Relaxed structures from a DFT study of SiH2Cl adsorbed on Si-terminated tetragonal MoSi2(112) precovered with 12.1 O per nm²

They can include metastable forms and reference structures, such as a clean host or a free molecule. Learned potentials proposed many of the starting structures, and made any amorphous part.

A slab (ClH2Mo24O15Si61), relaxed in rev-vdW-DF2 with the first 48 atoms held:
103
Lattice="12.8556 0 0 -3.222 9.6417 0 0 0 25" pbc="T T F"
Si 3.178 3.18 6
Si 9.606 3.18 6
Si -0.039 6.394 6
Si 6.389 6.394 6
Si 3.172 9.608 6
Si 9.6 9.608 6
Si 5.609 2.397 6.673
Si 12.036 2.397 6.673
Si 2.392 5.611 6.673
Si 8.82 5.611 6.673
Si -0.825 8.825 6.673
Si 5.603 8.825 6.673
Mo 1.581 1.583 7.321
Mo 8.009 1.583 7.321
Mo 4.793 4.797 7.321
Mo 11.22 4.797 7.321
Mo 1.576 8.011 7.321
Mo 8.004 8.011 7.321
Si 3.982 0.769 7.968
Si 10.41 0.769 7.968
Si 0.765 3.983 7.968
Si 7.193 3.983 7.968
Si 3.977 7.197 7.968
Si 10.404 7.197 7.968
Si 3.196 3.199 8.641
Si 9.624 3.199 8.641
Si -0.02 6.413 8.641
Si 6.407 6.413 8.641
Si 3.191 9.627 8.641
Si 9.619 9.627 8.641
Mo 5.597 2.385 9.289
Mo 12.024 2.385 9.289
Mo 2.38 5.599 9.289
Mo 8.808 5.599 9.289
Mo -0.836 8.813 9.289
Mo 5.591 8.813 9.289
Si 1.57 1.571 9.937
Si 7.997 1.571 9.937
Si 4.781 4.785 9.937
Si 11.209 4.785 9.937
Si 1.564 7.999 9.937
Si 7.992 7.999 9.937
Si 4 0.787 10.609
Si 10.428 0.787 10.609
Si 0.784 4.001 10.609
Si 7.212 4.001 10.609
Si 3.995 7.215 10.609
Si 10.423 7.215 10.609
Mo 3.2 3.194 11.188
Mo 9.609 3.192 11.207
Mo -0.023 6.427 11.194
Mo 6.396 6.414 11.186
Mo 3.188 9.625 11.246
Mo 9.619 9.625 11.222
Si 5.588 2.44 11.991
Si 11.999 2.392 12.045
Si 2.429 5.572 12
Si 8.78 5.622 11.982
Si 5.593 8.8 11.998
Si -0.819 8.802 12.119
Si 1.679 1.682 12.52
Si -1.533 4.867 12.497
Si 4.873 4.91 12.529
Si 1.636 8.083 12.533
Si 8.077 8.062 12.548
Si 8.105 1.63 12.556
Mo 0.825 3.994 13.103
Mo 7.206 4.02 13.107
Mo 10.403 7.176 13.129
Mo 10.411 0.734 13.183
Mo 4.049 0.809 13.193
Mo 3.956 7.243 13.192
Si 6.188 0.568 14.352
Si -2.85 9.066 14.543
Si 2.216 5.837 14.573
O 12.246 0.783 14.669
O 9.095 4.008 14.736
O 0.505 5.529 14.697
O 4.05 8.984 14.738
Si 10.007 2.602 14.805
O 3.948 2.652 14.84
O 5.68 7.067 14.796
Si 5.822 8.809 14.803
Si -0.035 2.448 14.93
Si 5.593 3.213 14.952
Si 2.406 3.362 15.035
Si 6.598 5.629 14.987
Si 9.481 5.71 15.013
Si -0.874 6.499 15.003
Si -0.207 9.118 14.962
O 6.326 1.782 15.495
O 11.403 2.989 15.616
O -1.68 9.547 15.608
O 8.021 6.124 15.737
O 0.072 7.696 15.747
O 2.784 4.815 15.774
O 1.283 2.529 15.973
O 5.758 4.53 15.977
O 10.839 5.779 16.02
Cl 9.048 1.812 17.125
Si 6.286 9.365 17.072
H 7.727 9.267 17.445
H 5.418 8.799 18.143

A slab (ClH2Mo24O15Si61), relaxed in rev-vdW-DF2 with the first 48 atoms held:
103
Lattice="12.8556 0 0 -3.222 9.6417 0 0 0 25" pbc="T T F"
Si 3.178 3.18 6
Si 9.606 3.18 6
Si -0.039 6.394 6
Si 6.389 6.394 6
Si 3.172 9.608 6
Si 9.6 9.608 6
Si 5.609 2.397 6.673
Si 12.036 2.397 6.673
Si 2.392 5.611 6.673
Si 8.82 5.611 6.673
Si -0.825 8.825 6.673
Si 5.603 8.825 6.673
Mo 1.581 1.583 7.321
Mo 8.009 1.583 7.321
Mo 4.793 4.797 7.321
Mo 11.22 4.797 7.321
Mo 1.576 8.011 7.321
Mo 8.004 8.011 7.321
Si 3.982 0.769 7.968
Si 10.41 0.769 7.968
Si 0.765 3.983 7.968
Si 7.193 3.983 7.968
Si 3.977 7.197 7.968
Si 10.404 7.197 7.968
Si 3.196 3.199 8.641
Si 9.624 3.199 8.641
Si -0.02 6.413 8.641
Si 6.407 6.413 8.641
Si 3.191 9.627 8.641
Si 9.619 9.627 8.641
Mo 5.597 2.385 9.289
Mo 12.024 2.385 9.289
Mo 2.38 5.599 9.289
Mo 8.808 5.599 9.289
Mo -0.836 8.813 9.289
Mo 5.591 8.813 9.289
Si 1.57 1.571 9.937
Si 7.997 1.571 9.937
Si 4.781 4.785 9.937
Si 11.209 4.785 9.937
Si 1.564 7.999 9.937
Si 7.992 7.999 9.937
Si 4 0.787 10.609
Si 10.428 0.787 10.609
Si 0.784 4.001 10.609
Si 7.212 4.001 10.609
Si 3.995 7.215 10.609
Si 10.423 7.215 10.609
Mo 3.204 3.203 11.18
Mo 9.614 3.191 11.207
Mo -0.018 6.421 11.19
Mo 6.399 6.417 11.222
Mo 3.188 9.622 11.194
Mo 9.607 9.618 11.209
Si 5.611 2.366 11.981
Si 2.407 5.59 11.988
Si 8.809 5.593 12.01
Si 5.573 8.815 12.005
Si 12.004 2.373 12.06
Si -0.812 8.806 12.136
Si 1.731 1.644 12.49
Si 8.101 1.646 12.545
Si -1.501 4.843 12.489
Si 4.829 4.898 12.503
Si 1.646 8.105 12.548
Si 8.109 8.064 12.565
Mo 0.86 3.949 13.096
Mo 7.169 4.031 13.148
Mo 10.446 7.149 13.122
Mo 10.397 0.728 13.202
Mo 4.108 0.792 13.187
Mo 3.945 7.246 13.187
Si 5.596 2.675 14.508
Si 6.819 5.988 14.533
Si 2.254 5.777 14.556
Si -2.529 9.068 14.608
O 12.455 0.716 14.708
O 0.547 5.433 14.686
O 3.901 2.485 14.828
Si 10.014 2.576 14.834
O 9.095 3.983 14.762
O 5.674 7.169 14.773
Si 5.721 8.946 14.833
O 3.971 8.961 14.783
Si 0.009 2.396 14.937
Si 2.426 3.305 15.03
Si 9.543 5.665 14.964
Si -0.856 6.395 14.986
Si 5.827 0.275 15.064
Si 0.232 9.047 15.345
O 6.386 1.743 15.647
O 11.436 2.921 15.609
O 8.068 6.24 15.595
O -1.335 9.603 15.623
O 2.903 4.753 15.723
O 0.03 7.49 15.828
O 1.297 2.547 16.004
O 10.857 5.665 16
O 1.585 9.396 16.271
Si 6.202 9.422 17.115
Cl 9.104 1.894 17.169
H 7.631 9.228 17.496
H 5.29 8.91 18.177

A slab (ClH2Mo24O15Si61), relaxed in rev-vdW-DF2 with the first 48 atoms held:
103
Lattice="12.8556 0 0 -3.222 9.6417 0 0 0 25" pbc="T T F"
Si 3.178 3.18 6
Si 9.606 3.18 6
Si -0.039 6.394 6
Si 6.389 6.394 6
Si 3.172 9.608 6
Si 9.6 9.608 6
Si 5.609 2.397 6.673
Si 12.036 2.397 6.673
Si 2.392 5.611 6.673
Si 8.82 5.611 6.673
Si -0.825 8.825 6.673
Si 5.603 8.825 6.673
Mo 1.581 1.583 7.321
Mo 8.009 1.583 7.321
Mo 4.793 4.797 7.321
Mo 11.22 4.797 7.321
Mo 1.576 8.011 7.321
Mo 8.004 8.011 7.321
Si 3.982 0.769 7.968
Si 10.41 0.769 7.968
Si 0.765 3.983 7.968
Si 7.193 3.983 7.968
Si 3.977 7.197 7.968
Si 10.404 7.197 7.968
Si 3.196 3.199 8.641
Si 9.624 3.199 8.641
Si -0.02 6.413 8.641
Si 6.407 6.413 8.641
Si 3.191 9.627 8.641
Si 9.619 9.627 8.641
Mo 5.597 2.385 9.289
Mo 12.024 2.385 9.289
Mo 2.38 5.599 9.289
Mo 8.808 5.599 9.289
Mo -0.836 8.813 9.289
Mo 5.591 8.813 9.289
Si 1.57 1.571 9.937
Si 7.997 1.571 9.937
Si 4.781 4.785 9.937
Si 11.209 4.785 9.937
Si 1.564 7.999 9.937
Si 7.992 7.999 9.937
Si 4 0.787 10.609
Si 10.428 0.787 10.609
Si 0.784 4.001 10.609
Si 7.212 4.001 10.609
Si 3.995 7.215 10.609
Si 10.423 7.215 10.609
Mo 3.2 3.195 11.188
Mo 9.613 3.195 11.217
Mo -0.025 6.427 11.194
Mo 6.397 6.414 11.184
Mo 3.185 9.623 11.241
Mo 9.62 9.622 11.212
Si 5.588 2.432 11.997
Si 12.019 2.381 12.025
Si 2.427 5.574 12.002
Si 8.779 5.629 11.985
Si 5.586 8.8 11.996
Si -0.828 8.809 12.13
Si 8.097 1.625 12.544
Si 1.688 1.681 12.523
Si -1.537 4.877 12.497
Si 4.872 4.908 12.526
Si 1.633 8.084 12.532
Si 8.081 8.061 12.546
Mo 0.825 3.993 13.102
Mo 7.202 4.017 13.105
Mo 10.397 7.192 13.143
Mo 10.408 0.727 13.17
Mo 4.051 0.804 13.203
Mo 3.956 7.241 13.19
Si 6.171 0.552 14.407
O 12.263 0.802 14.621
Si 10.055 2.69 14.576
Si 2.213 5.833 14.576
O 9.066 4.024 14.709
O 0.5 5.523 14.699
Si -2.908 9.03 14.66
O 3.947 2.64 14.848
O 5.668 7.055 14.767
Si 5.836 8.801 14.833
O 4.06 8.986 14.754
Si -0.042 2.449 14.922
Si -0.246 9.102 14.947
Si 5.594 3.203 14.961
Si 2.401 3.353 15.038
Si 6.578 5.619 14.98
Si 9.463 5.727 15.015
Si -0.88 6.491 15.008
O 6.343 1.782 15.526
O 11.357 2.988 15.56
O -1.688 9.546 15.647
O 7.997 6.104 15.728
O 0.064 7.69 15.745
O 2.78 4.807 15.773
O 1.265 2.532 15.975
O 5.738 4.528 15.975
O 10.826 5.771 16.018
Si 6.387 9.189 17.113
Cl 8.461 8.902 17.317
H 9.345 0.98 17.447
H 5.739 8.286 18.109

A slab (ClH2Mo24O15Si61), relaxed in rev-vdW-DF2 with the first 48 atoms held:
103
Lattice="12.8556 0 0 -3.222 9.6417 0 0 0 25" pbc="T T F"
Si 3.178 3.18 6
Si 9.606 3.18 6
Si -0.039 6.394 6
Si 6.389 6.394 6
Si 3.172 9.608 6
Si 9.6 9.608 6
Si 5.609 2.397 6.673
Si 12.036 2.397 6.673
Si 2.392 5.611 6.673
Si 8.82 5.611 6.673
Si -0.825 8.825 6.673
Si 5.603 8.825 6.673
Mo 1.581 1.583 7.321
Mo 8.009 1.583 7.321
Mo 4.793 4.797 7.321
Mo 11.22 4.797 7.321
Mo 1.576 8.011 7.321
Mo 8.004 8.011 7.321
Si 3.982 0.769 7.968
Si 10.41 0.769 7.968
Si 0.765 3.983 7.968
Si 7.193 3.983 7.968
Si 3.977 7.197 7.968
Si 10.404 7.197 7.968
Si 3.196 3.199 8.641
Si 9.624 3.199 8.641
Si -0.02 6.413 8.641
Si 6.407 6.413 8.641
Si 3.191 9.627 8.641
Si 9.619 9.627 8.641
Mo 5.597 2.385 9.289
Mo 12.024 2.385 9.289
Mo 2.38 5.599 9.289
Mo 8.808 5.599 9.289
Mo -0.836 8.813 9.289
Mo 5.591 8.813 9.289
Si 1.57 1.571 9.937
Si 7.997 1.571 9.937
Si 4.781 4.785 9.937
Si 11.209 4.785 9.937
Si 1.564 7.999 9.937
Si 7.992 7.999 9.937
Si 4 0.787 10.609
Si 10.428 0.787 10.609
Si 0.784 4.001 10.609
Si 7.212 4.001 10.609
Si 3.995 7.215 10.609
Si 10.423 7.215 10.609
Mo 3.2 3.194 11.187
Mo 9.605 3.191 11.201
Mo -0.023 6.426 11.194
Mo 6.397 6.411 11.187
Mo 9.617 9.625 11.218
Mo 3.194 9.629 11.259
Si 5.588 2.447 11.992
Si 11.986 2.393 12.046
Si 2.426 5.565 11.992
Si 8.788 5.625 11.971
Si 5.595 8.798 11.979
Si -0.822 8.804 12.118
Si 1.671 1.684 12.519
Si -1.537 4.865 12.506
Si 4.874 4.914 12.531
Si 1.634 8.082 12.533
Si 8.088 8.061 12.541
Si 8.119 1.634 12.573
Mo 0.819 3.993 13.103
Mo 7.214 4.029 13.107
Mo 10.409 7.175 13.124
Mo 10.413 0.729 13.202
Mo 4.042 0.811 13.188
Mo 3.953 7.244 13.201
Si 6.195 0.562 14.3
Si 2.22 5.823 14.563
Si 5.772 8.774 14.615
Si -2.855 9.057 14.55
O 12.249 0.78 14.652
O 9.114 4.006 14.686
O 0.511 5.526 14.694
O 4.029 8.959 14.742
O 3.957 2.643 14.836
Si -0.055 2.447 14.938
Si 5.599 3.209 14.937
O 5.677 7.072 14.858
Si 9.903 2.519 15.044
Si 2.409 3.349 15.025
Si 6.612 5.625 15.006
Si 9.492 5.678 14.995
Si -0.871 6.493 15
Si -0.212 9.114 14.959
O 6.361 1.776 15.45
O -1.683 9.537 15.614
O 11.414 2.953 15.671
O 8.042 6.108 15.735
O 0.076 7.692 15.742
O 2.795 4.804 15.761
O 1.288 2.519 15.957
O 5.775 4.511 15.983
O 10.849 5.759 16.008
Cl 6.036 9.251 17.069
Si 9.09 1.784 17.184
H 7.719 1.987 17.718
H 10.096 2.058 18.249

A slab (ClH2Mo24O15Si61), relaxed in rev-vdW-DF2 with the first 48 atoms held:
103
Lattice="12.8556 0 0 -3.222 9.6417 0 0 0 25" pbc="T T F"
Si 3.178 3.18 6
Si 9.606 3.18 6
Si -0.039 6.394 6
Si 6.389 6.394 6
Si 3.172 9.608 6
Si 9.6 9.608 6
Si 5.609 2.397 6.673
Si 12.036 2.397 6.673
Si 2.392 5.611 6.673
Si 8.82 5.611 6.673
Si -0.825 8.825 6.673
Si 5.603 8.825 6.673
Mo 1.581 1.583 7.321
Mo 8.009 1.583 7.321
Mo 4.793 4.797 7.321
Mo 11.22 4.797 7.321
Mo 1.576 8.011 7.321
Mo 8.004 8.011 7.321
Si 3.982 0.769 7.968
Si 10.41 0.769 7.968
Si 0.765 3.983 7.968
Si 7.193 3.983 7.968
Si 3.977 7.197 7.968
Si 10.404 7.197 7.968
Si 3.196 3.199 8.641
Si 9.624 3.199 8.641
Si -0.02 6.413 8.641
Si 6.407 6.413 8.641
Si 3.191 9.627 8.641
Si 9.619 9.627 8.641
Mo 5.597 2.385 9.289
Mo 12.024 2.385 9.289
Mo 2.38 5.599 9.289
Mo 8.808 5.599 9.289
Mo -0.836 8.813 9.289
Mo 5.591 8.813 9.289
Si 1.57 1.571 9.937
Si 7.997 1.571 9.937
Si 4.781 4.785 9.937
Si 11.209 4.785 9.937
Si 1.564 7.999 9.937
Si 7.992 7.999 9.937
Si 4 0.787 10.609
Si 10.428 0.787 10.609
Si 0.784 4.001 10.609
Si 7.212 4.001 10.609
Si 3.995 7.215 10.609
Si 10.423 7.215 10.609
Mo 3.202 3.198 11.189
Mo 9.617 3.19 11.204
Mo -0.019 6.421 11.191
Mo 6.392 6.414 11.189
Mo 3.192 9.619 11.228
Mo 9.607 9.626 11.211
Si 5.574 8.809 11.946
Si 5.589 2.402 12.05
Si 12.018 2.384 12.023
Si 2.425 5.568 11.986
Si 8.783 5.614 11.982
Si -0.811 8.806 12.196
Si 8.1 1.649 12.529
Si 1.699 1.675 12.526
Si -1.537 4.869 12.494
Si 4.871 4.907 12.527
Si 8.101 8.049 12.534
Si 1.627 8.108 12.547
Mo 0.826 3.991 13.104
Mo 7.205 4.028 13.108
Mo 10.401 7.171 13.104
Mo 10.423 0.726 13.206
Mo 4.047 0.805 13.235
Mo 3.945 7.251 13.21
Si 5.753 8.725 14.441
Si 6.065 0.481 14.566
O 12.325 0.77 14.618
Si 10.104 2.698 14.622
Si 2.203 5.846 14.566
Si -2.742 9.049 14.559
O 9.117 4.029 14.732
O 0.505 5.552 14.665
O 3.968 2.665 14.842
O 4.05 8.976 14.775
Si 0.001 2.425 14.934
O 5.668 7.07 14.877
Si 5.625 3.215 14.963
Si 2.424 3.376 15.027
Si 6.613 5.629 15.02
Si 9.5 5.744 15.014
Si -0.856 6.57 14.987
Si -0.029 9.35 15.547
O 6.34 1.787 15.554
O 11.411 2.96 15.604
O 8.039 6.124 15.743
O -1.704 9.509 15.722
O 2.788 4.834 15.763
O 0.093 7.692 15.761
O 1.323 2.52 15.975
O 5.77 4.529 15.996
O 10.864 5.811 15.998
Si 4.02 0.45 17.64
H 4.302 1.903 17.81
Cl 2.614 9.056 17.794
H -0.083 9.602 18.739
